Relaxed structures from a DFT study of one Sn atom on free-standing monolayer 1H-MoSe2 with two neighbouring empty Se columns

They can include metastable forms and reference structures, such as a clean host or a free molecule. Learned potentials proposed many of the starting structures, and made any amorphous part.

A slab (Mo27Se50Sn), relaxed in r2SCAN+rVV10:
78
Lattice="14.8664 8.5831 0 -14.8664 8.5831 0 0 0 17" pbc="T T F"
Se -2.242 15.772 6.531
Se 0.803 0.571 6.623
Se -5.753 4.341 6.614
Se -2.391 4.342 6.589
Se 4.186 4.338 6.578
Se -0.76 7.125 6.631
Se -7.504 7.213 6.649
Se -4.102 7.183 6.604
Se 5.865 7.219 6.589
Se 9.228 7.223 6.579
Se -9.066 10.035 6.576
Se -5.717 10.033 6.577
Se -2.391 10.015 6.593
Se 0.903 9.99 6.618
Se 4.175 10.032 6.61
Se 7.516 10.083 6.594
Se 10.961 10.085 6.608
Se -7.348 12.918 6.581
Se -4.015 12.898 6.568
Se -0.687 12.911 6.569
Se 2.479 12.947 6.613
Se 5.751 12.945 6.637
Se 0.834 4.036 6.728
Se 2.522 7.073 6.661
Se -10.992 7.288 6.663
Mo 5.864 5.309 8.231
Mo 10.938 8.15 8.217
Mo 7.544 8.164 8.232
Mo -7.368 10.985 8.225
Mo -4.051 10.989 8.231
Mo -2.332 13.846 8.222
Mo -5.663 13.873 8.213
Mo -0.444 16.252 8.218
Mo 4.334 2.533 8.286
Mo -2.254 2.554 8.289
Mo 2.566 5.139 8.317
Mo -0.772 5.234 8.308
Mo -7.434 5.281 8.271
Mo -4.107 5.296 8.27
Mo -5.763 8.149 8.254
Mo -2.427 8.117 8.267
Mo 0.877 8.089 8.285
Mo 4.194 8.118 8.267
Mo -9.199 8.206 8.289
Mo -0.741 10.977 8.256
Mo 2.527 10.983 8.274
Mo 5.823 11.001 8.264
Mo 9.185 11.012 8.252
Mo 0.856 13.92 8.267
Mo 4.07 13.916 8.3
Mo 0.063 2.269 8.384
Mo -12.784 7.752 8.353
Se -5.753 4.324 9.913
Se 2.536 7.114 9.924
Se -7.473 7.212 9.895
Se -4.114 7.197 9.922
Se -0.778 7.161 9.942
Se 5.898 7.209 9.896
Se 9.239 7.211 9.855
Se -2.413 10.04 9.907
Se 0.887 10.009 9.925
Se 4.186 10.029 9.927
Se 10.941 10.047 9.894
Se -5.716 10.057 9.894
Se 7.529 10.058 9.901
Se -7.323 12.926 9.864
Se -4.023 12.91 9.871
Se -0.723 12.922 9.929
Se 2.456 12.934 9.945
Se 5.774 12.922 9.918
Se -2.276 15.765 9.885
Se 0.817 4.097 10.018
Se -2.434 4.344 9.987
Se 4.272 4.397 9.974
Se -10.93 7.26 10.005
Se -8.995 10.071 9.955
Se 0.472 0.409 10.158
Sn 2.772 1.829 10.469

A slab (Mo27Se50Sn), relaxed in r2SCAN+rVV10:
78
Lattice="14.8664 8.5831 0 -14.8664 8.5831 0 0 0 17" pbc="T T F"
Se 0.695 4.233 6.373
Se -5.788 4.296 6.436
Se -2.484 4.279 6.411
Se -10.865 7.072 6.428
Se 2.458 7.091 6.437
Se 5.805 7.097 6.447
Se -4.161 7.188 6.431
Se -0.862 7.19 6.42
Se 0.828 10.017 6.439
Se 4.148 9.968 6.44
Se 7.488 9.986 6.437
Se -5.81 10.065 6.449
Se -2.471 10.088 6.436
Se 10.9 10.068 6.442
Se 2.488 12.879 6.445
Se 1.8 1.039 6.521
Se 4.013 4.14 6.464
Se -7.494 7.169 6.453
Se 9.235 7.21 6.463
Se 12.84 7.439 6.514
Se -9.269 9.984 6.476
Se 5.792 12.832 6.451
Se -7.429 12.875 6.452
Se -4.003 12.999 6.471
Se -0.692 13.015 6.461
Mo -2.278 2.44 8.081
Mo 0.348 2.466 8.081
Mo -7.443 5.238 8.098
Mo 2.389 5.157 8.08
Mo 5.733 5.173 8.089
Mo -4.145 5.265 8.084
Mo -0.879 5.275 8.077
Mo 9.147 5.29 8.095
Mo -12.58 7.656 8.125
Mo -9.196 8.072 8.105
Mo -5.815 8.138 8.09
Mo 0.808 8.094 8.083
Mo 4.133 8.051 8.086
Mo 7.498 8.086 8.094
Mo -2.501 8.158 8.083
Mo 10.951 8.204 8.092
Mo 14.538 8.483 8.087
Mo -11.023 10.8 8.091
Mo 2.493 10.933 8.098
Mo 5.816 10.919 8.099
Mo -7.51 10.962 8.095
Mo -4.111 11.046 8.092
Mo -0.793 11.021 8.095
Mo 9.138 10.973 8.091
Mo 4.137 13.768 8.126
Mo 0.993 13.943 8.131
Mo -2.28 13.992 8.109
Se 1.745 1.062 9.727
Se 4.008 4.149 9.707
Se -5.776 4.296 9.745
Se -2.476 4.279 9.749
Se 7.433 4.295 9.73
Se 2.456 7.086 9.727
Se 5.8 7.095 9.73
Se -7.478 7.17 9.742
Se -4.154 7.184 9.739
Se -0.864 7.183 9.738
Se 9.23 7.205 9.726
Se 12.852 7.439 9.727
Se -9.261 9.995 9.712
Se 0.825 9.996 9.741
Se 4.149 9.953 9.747
Se -5.808 10.063 9.733
Se -2.476 10.074 9.742
Se 10.903 10.075 9.732
Se -4.018 12.99 9.726
Se 0.692 4.244 9.783
Se -10.813 7.072 9.817
Se 7.493 9.982 9.751
Se 2.507 12.827 9.791
Se 5.815 12.819 9.765
Se -0.721 12.97 9.768
Sn 0.868 15.606 10.628

A slab (Mo27Se50Sn), relaxed in r2SCAN+rVV10:
78
Lattice="14.8664 8.5831 0 -14.8664 8.5831 0 0 0 17" pbc="T T F"
Se 0.916 0.632 6.489
Se -2.452 4.304 6.538
Se 7.452 4.312 6.535
Se -10.956 7.203 6.545
Se -4.156 7.176 6.541
Se -0.836 7.166 6.545
Se 5.814 7.15 6.535
Se 9.215 7.209 6.539
Se -5.795 10.039 6.535
Se -2.461 10.043 6.53
Se 0.845 10.002 6.536
Se 4.137 10.01 6.534
Se 7.493 10.03 6.534
Se -4.051 12.919 6.53
Se -0.721 12.94 6.528
Se 2.427 12.938 6.54
Se 5.746 12.893 6.549
Se -2.203 15.8 6.491
Se 0.735 4.164 6.551
Se 4.075 4.202 6.576
Se -5.781 4.306 6.554
Se 2.474 7.092 6.554
Se -7.523 7.186 6.562
Se -9.193 10.021 6.572
Se 10.955 10.076 6.565
Mo -0.368 16.344 8.123
Mo 0.259 2.385 8.228
Mo 2.444 5.165 8.211
Mo 5.777 5.236 8.185
Mo -7.466 5.256 8.199
Mo -4.139 5.276 8.208
Mo -0.845 5.272 8.222
Mo -12.69 7.783 8.231
Mo -9.214 8.138 8.217
Mo -5.82 8.134 8.192
Mo -2.49 8.138 8.195
Mo 0.826 8.099 8.197
Mo 4.142 8.09 8.187
Mo 7.5 8.118 8.179
Mo 10.945 8.141 8.17
Mo -7.459 10.979 8.185
Mo -4.112 11.002 8.182
Mo -0.791 10.985 8.19
Mo 2.479 10.973 8.193
Mo 5.798 10.963 8.188
Mo 9.154 10.974 8.196
Mo -5.719 13.862 8.171
Mo -2.353 13.879 8.176
Mo 4.064 13.851 8.206
Mo 0.844 13.956 8.214
Mo -2.264 2.515 8.251
Mo -10.803 10.926 8.276
Se 2.201 1.293 9.704
Se -5.792 4.299 9.846
Se 7.463 4.32 9.824
Se 2.482 7.112 9.839
Se -7.503 7.179 9.84
Se 5.823 7.153 9.83
Se 9.217 7.2 9.806
Se -5.789 10.049 9.837
Se 0.843 10.008 9.847
Se 4.142 10.006 9.842
Se 7.484 10.016 9.838
Se 10.909 10.045 9.84
Se -2.468 10.054 9.846
Se -4.06 12.927 9.822
Se 5.752 12.875 9.844
Se -2.211 15.794 9.847
Se 0.749 4.24 9.89
Se -2.474 4.341 9.909
Se 4.114 4.264 9.868
Se -10.904 7.147 9.903
Se -4.16 7.192 9.853
Se -0.838 7.192 9.864
Se -9.128 10.032 9.875
Se -0.742 12.929 9.861
Se 2.431 12.915 9.872
Sn -0.658 0.983 10.511

A slab (Mo27Se50Sn), relaxed in r2SCAN+rVV10:
78
Lattice="14.8664 8.5831 0 -14.8664 8.5831 0 0 0 17" pbc="T T F"
Se -2.433 4.243 6.515
Se 0.744 4.163 6.545
Se 4.063 4.204 6.52
Se -5.774 4.288 6.52
Se 7.434 4.296 6.492
Se -0.83 7.147 6.509
Se 2.473 7.112 6.508
Se 5.804 7.145 6.504
Se -7.504 7.16 6.524
Se -4.143 7.15 6.506
Se 9.204 7.2 6.504
Se -9.203 9.99 6.527
Se -5.807 10.019 6.497
Se -2.463 10.034 6.486
Se 0.846 10.014 6.495
Se 4.134 10.026 6.51
Se 7.489 10.024 6.51
Se 10.947 10.047 6.518
Se -4.071 12.91 6.481
Se 5.743 12.894 6.533
Se -0.725 12.965 6.481
Se 2.414 12.97 6.518
Se -2.183 15.847 6.485
Se 2.035 1.193 6.583
Se -10.94 7.187 6.577
Mo 5.764 5.218 8.147
Mo 7.496 8.106 8.15
Mo 10.933 8.133 8.144
Mo -7.477 10.968 8.145
Mo -4.119 10.994 8.135
Mo -0.796 10.995 8.138
Mo -5.733 13.85 8.13
Mo -2.38 13.889 8.113
Mo -0.404 16.439 8.113
Mo 0.485 2.329 8.243
Mo 3.977 2.304 8.181
Mo -2.213 2.401 8.177
Mo -7.451 5.246 8.175
Mo -4.117 5.238 8.166
Mo -0.833 5.242 8.186
Mo 2.438 5.192 8.168
Mo -9.178 8.103 8.19
Mo -5.81 8.109 8.157
Mo -2.483 8.124 8.154
Mo 0.827 8.103 8.156
Mo 4.134 8.097 8.154
Mo 2.465 10.995 8.161
Mo 5.8 10.966 8.167
Mo 9.168 10.96 8.159
Mo 4.061 13.853 8.195
Mo 0.815 14.032 8.163
Mo -12.675 7.925 8.267
Se 4.09 4.237 9.799
Se -5.772 4.279 9.814
Se -2.446 4.258 9.838
Se 7.451 4.304 9.785
Se 2.477 7.127 9.808
Se 5.81 7.14 9.792
Se -7.475 7.163 9.823
Se -4.141 7.162 9.811
Se -0.834 7.176 9.82
Se 9.208 7.181 9.777
Se -9.164 10.023 9.805
Se -5.796 10.037 9.791
Se 0.829 10.02 9.805
Se 4.129 10.017 9.81
Se 7.491 10.006 9.808
Se 10.941 10.025 9.792
Se -2.468 10.051 9.795
Se -4.066 12.92 9.774
Se 2.392 12.948 9.831
Se 5.758 12.874 9.825
Se -0.757 12.952 9.791
Se -2.176 15.788 9.801
Se 2.245 1.307 9.881
Se 0.769 4.246 9.856
Se -10.874 7.149 9.88
Sn -0.626 1.016 10.519

A slab (Mo27Se50Sn), relaxed in r2SCAN+rVV10:
78
Lattice="14.8664 8.5831 0 -14.8664 8.5831 0 0 0 17" pbc="T T F"
Se 2.675 12.823 6.704
Se -5.728 4.331 6.847
Se 7.358 4.286 6.844
Se -2.424 4.377 6.791
Se 0.781 4.388 6.767
Se -10.897 7.149 6.847
Se 5.809 7.144 6.845
Se -7.497 7.18 6.846
Se -4.141 7.22 6.845
Se 2.488 7.201 6.844
Se -0.829 7.253 6.848
Se -9.213 10.01 6.85
Se -5.853 10.016 6.848
Se 4.212 9.998 6.838
Se 7.522 10.029 6.849
Se 0.856 10.088 6.849
Se -4.271 12.822 6.768
Se 5.863 12.882 6.84
Se -2.457 15.674 6.818
Se 2.193 1.304 6.907
Se 4.043 4.258 6.859
Se 9.147 7.182 6.863
Se -2.459 10.112 6.852
Se 10.906 10.101 6.856
Se -0.701 13.085 6.876
Sn -0.745 0.497 8.501
Mo 3.977 2.334 8.499
Mo -2.31 2.614 8.5
Mo 0.657 2.671 8.499
Mo 5.723 5.233 8.499
Mo 9.041 5.223 8.5
Mo -7.395 5.27 8.5
Mo -4.087 5.311 8.5
Mo -0.824 5.33 8.5
Mo 2.421 5.295 8.499
Mo -12.623 7.805 8.5
Mo -9.193 8.108 8.499
Mo -5.832 8.124 8.499
Mo 4.172 8.11 8.5
Mo 7.477 8.113 8.5
Mo -2.49 8.199 8.5
Mo 0.841 8.182 8.499
Mo 10.816 8.195 8.5
Mo -7.526 10.961 8.499
Mo -4.185 10.989 8.5
Mo 2.569 10.959 8.5
Mo 5.854 10.973 8.5
Mo 9.178 11.012 8.5
Mo -0.783 11.062 8.5
Mo -2.749 13.714 8.5
Mo 1.283 13.662 8.5
Mo 4.187 13.815 8.5
Mo -0.605 15.104 8.501
Se 2.193 1.305 10.092
Se 4.043 4.258 10.139
Se 9.147 7.181 10.136
Se -9.214 10.01 10.149
Se -2.459 10.112 10.147
Se 10.906 10.101 10.144
Se -0.701 13.084 10.125
Se -5.728 4.331 10.152
Se 7.358 4.286 10.155
Se -2.424 4.378 10.209
Se 0.781 4.387 10.232
Se -10.897 7.149 10.153
Se 5.809 7.144 10.154
Se -7.497 7.18 10.153
Se -4.141 7.221 10.154
Se 2.488 7.201 10.155
Se -0.829 7.253 10.151
Se -5.853 10.016 10.151
Se 4.212 9.998 10.161
Se 7.522 10.028 10.151
Se 0.856 10.088 10.15
Se -4.271 12.821 10.231
Se 5.863 12.882 10.159
Se -2.458 15.672 10.182
Se 2.676 12.823 10.296

A slab (Mo27Se50Sn), relaxed in r2SCAN+rVV10:
78
Lattice="14.8664 8.5831 0 -14.8664 8.5831 0 0 0 17" pbc="T T F"
Se 12.291 7.113 6.679
Se -2.48 4.343 6.845
Se 0.745 4.204 6.922
Se -5.795 4.334 6.924
Se -10.793 7.121 6.921
Se 2.456 7.108 6.945
Se 5.767 7.129 6.948
Se -7.459 7.182 6.944
Se -4.145 7.201 6.931
Se -0.839 7.178 6.926
Se 9.087 7.191 6.922
Se 0.834 10.022 6.932
Se 4.138 9.991 6.937
Se 7.435 10.021 6.926
Se -2.464 10.063 6.938
Se 10.78 10.115 6.872
Se -4.105 12.917 6.941
Se 2.534 12.904 6.876
Se -0.74 12.962 6.931
Se 2.214 1.299 7.005
Se 4.067 4.222 6.97
Se 7.411 4.303 6.953
Se -9.171 10.012 6.964
Se -5.808 10.052 6.953
Se 5.782 12.881 6.95
Sn 13.773 8.778 7.928
Mo -2.363 2.527 8.501
Mo 10.795 8.201 8.515
Mo 3.996 2.31 8.608
Mo 0.504 2.387 8.584
Mo -0.862 5.24 8.566
Mo 2.404 5.185 8.599
Mo 5.744 5.224 8.609
Mo -7.435 5.27 8.596
Mo -4.123 5.275 8.57
Mo 9.1 5.284 8.587
Mo -9.124 8.109 8.601
Mo -5.797 8.135 8.599
Mo -2.485 8.145 8.587
Mo 0.816 8.107 8.588
Mo 4.115 8.08 8.599
Mo 7.438 8.118 8.588
Mo -7.48 10.982 8.608
Mo -4.123 11.013 8.592
Mo -0.792 11.017 8.585
Mo 2.489 10.964 8.575
Mo 5.79 10.959 8.594
Mo 9.101 11.002 8.56
Mo 4.122 13.831 8.606
Mo -2.398 13.898 8.562
Mo 0.954 13.887 8.586
Mo -12.421 7.935 8.669
Mo 0.33 15.901 9.622
Se 4.055 4.228 10.249
Se -5.769 4.309 10.232
Se 2.446 7.112 10.248
Se -4.133 7.177 10.243
Se -0.843 7.16 10.233
Se 9.161 7.221 10.206
Se 12.522 7.261 10.198
Se 0.835 10.027 10.235
Se 4.128 10 10.246
Se 7.469 10.027 10.241
Se -5.792 10.053 10.249
Se -2.459 10.066 10.242
Se 10.867 10.088 10.167
Se -4.076 12.948 10.22
Se 2.146 1.298 10.275
Se 0.704 4.204 10.263
Se -2.462 4.278 10.251
Se 7.43 4.315 10.253
Se -10.778 7.137 10.321
Se 5.78 7.144 10.252
Se -7.45 7.176 10.257
Se -9.17 10.011 10.254
Se 2.48 12.889 10.274
Se 5.792 12.87 10.251
Se -0.749 13.002 10.255

A slab (Mo27Se50Sn), relaxed in r2SCAN+rVV10:
78
Lattice="14.8664 8.5831 0 -14.8664 8.5831 0 0 0 17" pbc="T T F"
Se 0.764 4.13 6.436
Se 4.095 4.227 6.412
Se -5.779 4.291 6.435
Se -4.123 7.123 6.437
Se -0.837 7.102 6.436
Se 2.456 7.107 6.422
Se 5.78 7.144 6.418
Se -10.895 7.162 6.441
Se -7.472 7.159 6.428
Se 9.145 7.179 6.425
Se 12.651 7.364 6.443
Se -12.568 9.818 6.431
Se -9.123 10 6.416
Se -5.761 10.022 6.424
Se -2.448 10.043 6.43
Se 0.814 10.023 6.429
Se 4.103 10.025 6.425
Se 7.44 10.019 6.424
Se 10.822 10.018 6.427
Se -7.413 12.878 6.411
Se -4.034 12.947 6.437
Se 5.756 12.885 6.427
Se 2.412 12.976 6.444
Se -2.439 4.152 6.459
Se -0.708 13.041 6.456
Mo -2.374 2.188 8.11
Mo 0.694 2.168 8.074
Mo -7.454 5.247 8.084
Mo -4.115 5.2 8.092
Mo -0.827 5.167 8.092
Mo 2.447 5.172 8.061
Mo 5.769 5.217 8.061
Mo 9.122 5.267 8.066
Mo -12.639 7.938 8.098
Mo -9.15 8.11 8.075
Mo -5.79 8.102 8.078
Mo -2.471 8.105 8.083
Mo 0.812 8.085 8.076
Mo 4.112 8.093 8.07
Mo 7.452 8.106 8.071
Mo 10.824 8.134 8.092
Mo -10.809 10.9 8.062
Mo -7.441 10.967 8.063
Mo -4.096 11.006 8.074
Mo -0.802 11.03 8.083
Mo 2.449 10.994 8.081
Mo 5.77 10.97 8.079
Mo 9.102 10.964 8.083
Mo 4.098 13.849 8.087
Mo -2.371 13.975 8.087
Mo 0.887 14.099 8.095
Mo 13.981 8.56 8.169
Se 0.787 4.142 9.718
Se -2.439 4.162 9.741
Se 4.099 4.235 9.708
Se -5.789 4.29 9.738
Se -4.127 7.137 9.733
Se -0.831 7.115 9.731
Se 2.461 7.101 9.717
Se 5.778 7.134 9.713
Se -10.881 7.171 9.729
Se -7.475 7.167 9.729
Se 9.124 7.164 9.724
Se -9.122 10.015 9.713
Se -5.771 10.031 9.717
Se -2.455 10.047 9.73
Se 0.815 10.017 9.729
Se 4.104 10.014 9.727
Se 7.434 10.01 9.731
Se -7.419 12.878 9.711
Se -4.053 12.942 9.712
Se 5.758 12.878 9.74
Se -0.727 13.029 9.717
Se 2.412 12.962 9.725
Se 12.547 7.302 9.788
Se -12.521 9.853 9.751
Se 10.784 10.001 9.762
Sn -0.589 1.357 10.589
